Relaxed surfaces of Mo3AlSi2N8OH3 (Cm)

Miller indices refer to the conventional cell with roughly a = 5.0 Å, b = 8.8 Å, c = 8.1 Å, beta = 78.0°. A slab's termination, or an adsorbate's site, needn't be the most stable one. Unless it was free, the lattice is the bulk crystal's, which may come from another functional.

A (001) slab (2 Al, 6 H, 6 Mo, 16 N, 2 O and 4 Si atoms), relaxed in r2SCAN+D4 with the first 12 atoms held:
36
Lattice="5.0391 0 0 2.5066 4.3714 0 0 0 28.3405" pbc="T T F"
N 2.513 1.459 12.048
N 5.03 2.917 12.048
N 2.508 4.369 12.065
H 2.493 1.458 13.063
H 5.041 2.934 13.063
H 2.517 4.353 13.075
N 2.408 1.455 15.265
N 5.085 3.006 15.265
O 2.567 4.267 15.363
Al 4.179 1.484 15.813
Si 1.642 2.862 15.875
Si 4.246 4.37 15.875
N 3.248 0.006 7.31
N 5.925 1.557 7.31
O 3.407 2.818 7.407
Al 5.02 0.034 7.817
Si 2.482 1.414 7.889
Si 5.085 2.921 7.889
N 2.522 1.469 9.6
N 5.017 2.914 9.6
N 2.511 4.364 9.64
Mo 1.675 0.001 10.843
Mo 4.199 1.45 10.846
Mo 6.711 2.919 10.843
N 4.205 1.439 17.625
N 1.682 2.917 17.58
N 4.178 4.363 17.58
Mo 0.835 1.45 18.828
Mo 3.361 2.897 18.827
Mo 5.873 4.368 18.828
N 4.2 1.448 20.048
N 1.677 2.907 20.032
N 4.19 4.363 20.032
H 1.677 2.907 21.044
H 4.19 4.363 21.044
H 4.2 1.448 21.06

A (010) slab (3 Al, 9 H, 9 Mo, 24 N, 3 O and 6 Si atoms), relaxed in r2SCAN+D4:
54
Lattice="5.052 0 0 1.6736 7.975 0 0 0 26.3941" pbc="T T F"
N 2.31 1.292 7.224
N 4.124 3.687 7.365
N 4.071 6.722 7.408
Si 2.77 2.84 7.539
H 4.069 5.691 7.467
Mo 2.595 7.919 7.478
N 5.028 1.206 8.804
Al 5.032 3.055 8.765
Mo 5.059 7.971 8.765
O 1.786 3.461 8.88
H 1.735 5.739 8.912
N 1.648 6.747 8.879
N 2.522 1.261 10.248
Mo 0.822 0.028 10.284
H 4.197 5.792 10.268
N 4.2 6.809 10.265
Si 2.573 2.966 10.356
N 4.177 3.555 10.392
Mo 3.364 0.025 11.737
Si 5.098 2.968 11.689
N 1.649 3.568 11.665
H 1.67 5.783 11.712
N 1.669 6.799 11.742
N 5.051 1.267 11.756
Mo 0.854 0.017 13.197
N 2.54 1.222 13.197
Al 2.518 3.028 13.197
O 4.348 3.468 13.197
H 4.235 5.767 13.197
N 4.208 6.778 13.197
N 5.051 1.267 14.638
Mo 3.364 0.025 14.657
Si 5.098 2.968 14.705
N 1.649 3.568 14.729
H 1.67 5.783 14.682
N 1.669 6.799 14.652
Si 2.573 2.966 16.038
N 4.177 3.555 16.002
Mo 0.822 0.028 16.11
N 2.522 1.261 16.146
H 4.197 5.792 16.126
N 4.2 6.809 16.13
O 1.786 3.461 17.514
H 1.735 5.739 17.482
N 1.648 6.747 17.515
N 5.028 1.206 17.59
Al 5.032 3.055 17.629
Mo 5.059 7.971 17.629
Si 2.77 2.84 18.855
H 4.069 5.691 18.927
Mo 2.595 7.919 18.917
N 4.124 3.687 19.029
N 4.071 6.722 18.986
N 2.31 1.292 19.17

A (11-1) slab (3 Al, 9 H, 9 Mo, 24 N, 3 O and 6 Si atoms), relaxed in r2SCAN+D4 with the first 24 atoms held:
54
Lattice="5.0391 0 0 -1.6677 9.8726 0 0 0 27.4652" pbc="T T F"
Mo 1.673 6.432 11.817
H 0.828 9.08 11.973
N 0.098 1.845 12.074
N 0.824 4.567 12.251
Al 3.366 2.305 12.374
N 3.354 7.403 12.528
Mo -0.853 5.569 13.005
H 3.344 8.233 13.113
O 2.446 1.005 13.391
N 3.341 3.734 13.471
Si 0.767 1.479 13.61
N 0.832 6.543 13.706
Mo 1.671 4.712 14.174
H 0.852 7.363 14.305
N 4.967 0.182 14.352
N 0.835 2.842 14.615
Si 3.371 0.59 14.829
N 3.344 5.696 14.897
Mo 4.18 3.855 15.348
H 3.335 6.503 15.505
N 0.937 9.141 15.605
N 3.33 1.99 15.782
Al -0.834 9.6 15.905
N 0.822 4.826 16.059
N -0.004 5.372 7.248
Si 3.61 5.69 7.914
N 2.658 4.422 8.574
Al 0.912 4.931 8.681
N 3.187 7.156 8.656
Mo 1.794 8.085 9.548
O -0.042 3.597 9.886
N 0.824 6.322 9.942
Si 3.329 4.032 10.071
N 3.241 9.133 10.265
Mo -0.824 7.321 10.614
N 2.474 2.766 10.851
H 3.199 9.824 11.013
N 3.373 5.433 11.091
Si 0.868 3.162 11.257
N 0.815 8.265 11.378
Mo 1.637 2.992 16.525
H 0.824 5.635 16.668
O 3.254 8.38 16.802
N 0.792 1.163 17.038
Si 1.831 9.059 17.057
N 3.341 3.945 17.24
Mo 4.184 2.121 17.769
H 3.345 4.765 17.837
N 3.151 0.148 18.343
N 0.777 3.185 18.407
Mo 1.705 1.405 18.846
H 0.825 4.04 18.948
N 3.192 2.373 19.605
H 3.146 3.317 19.988

A (111) slab (3 Al, 9 H, 9 Mo, 24 N, 3 O and 6 Si atoms), relaxed in r2SCAN+D4 with the first 22 atoms held:
54
Lattice="5.0391 0 0 -1.6935 8.4939 0 0 0 27.5232" pbc="T T F"
H -0.028 4.074 11.394
N -0.017 3.126 11.76
Al 0.834 7.155 11.809
N 2.605 6.65 12.024
Mo 3.341 1.995 12.172
N -0.004 0.823 12.607
H 2.52 4.582 12.78
N 2.5 3.628 13.129
Si 3.274 7.724 13.182
Mo 0.814 2.504 13.549
O -0.086 7.279 13.455
N 2.491 1.321 13.964
H -0.036 5.102 14.161
N -0.027 4.148 14.495
Si 0.839 8.243 14.599
N 2.435 7.621 14.673
Mo 3.339 3 14.911
N -0.03 1.872 15.334
H 2.479 5.578 15.499
Al -0.005 0.166 15.913
N 2.49 4.631 15.864
N 0.072 8.155 16.129
N 2.369 1.781 7.741
H 2.242 2.793 7.713
Mo 1.015 0.515 8.184
N 0.653 7.732 8.46
H -0.026 3.102 8.716
N -0.053 2.139 9.051
Si 0.794 6.071 9.056
Mo 3.358 0.994 9.42
O 2.394 5.783 9.461
N 3.31 8.314 9.845
H 2.529 3.576 10.026
N 2.51 2.627 10.391
Si 3.342 6.675 10.463
N -0.09 6.122 10.582
Mo 0.816 1.496 10.815
N 2.504 0.378 11.206
Mo 0.792 3.498 16.271
N 2.494 2.347 16.706
H -0.03 6.093 16.874
N -0.067 5.133 17.216
Si 2.457 0.728 17.297
O 4.121 0.311 17.499
Mo 3.322 4.028 17.672
H 2.188 6.503 17.835
N -0.062 2.848 18.074
N 2.342 5.704 18.445
N 1.61 0.666 18.757
Si -0.004 1.24 18.831
Mo 0.94 4.472 18.925
N 2.321 3.393 19.481
Al 2.65 1.653 19.933
N 4.28 1.149 20.268
